Relaxed crystal structures

Sc2TiC3 (P-3m1), relaxed in r2SCAN:
{"group": "P-3m1", "cell": {"a": 3.206, "c": 7.964}, "sites": [["Ti", "1a", 0, 0, 0], ["C", "2d", "1/3", "2/3", 0.1473], ["Sc", "2d", "2/3", "1/3", 0.3273], ["C", "1b", 0, 0, 0.5]]}

TiV2N3 (R-3m), relaxed in r2SCAN:
{"group": "R-3m", "cell": {"a": 2.843, "c": 22.669}, "sites": [["Ti", "3a", 0, 0, 0], ["V", "6c", 0, 0, 0.2232], ["N", "6c", 0, 0, 0.3891], ["N", "3b", 0, 0, 0.5]]}

TiNb2C3 (I41/amd), relaxed in r2SCAN:
{"group": "I4_1/amd", "origin": 1, "cell": {"a": 4.435, "c": 26.609}, "sites": [["Ti", "8e", 0, 0, 0.1658], ["Nb", "4a", 0, 0, 0], ["Nb", "4b", 0, 0, 0.5], ["Nb", "8e", 0, 0, 0.3339], ["C", "8e", 0, 0, 0.0844], ["C", "8e", 0, 0, 0.2487], ["C", "8e", 0, 0, 0.4168]]}
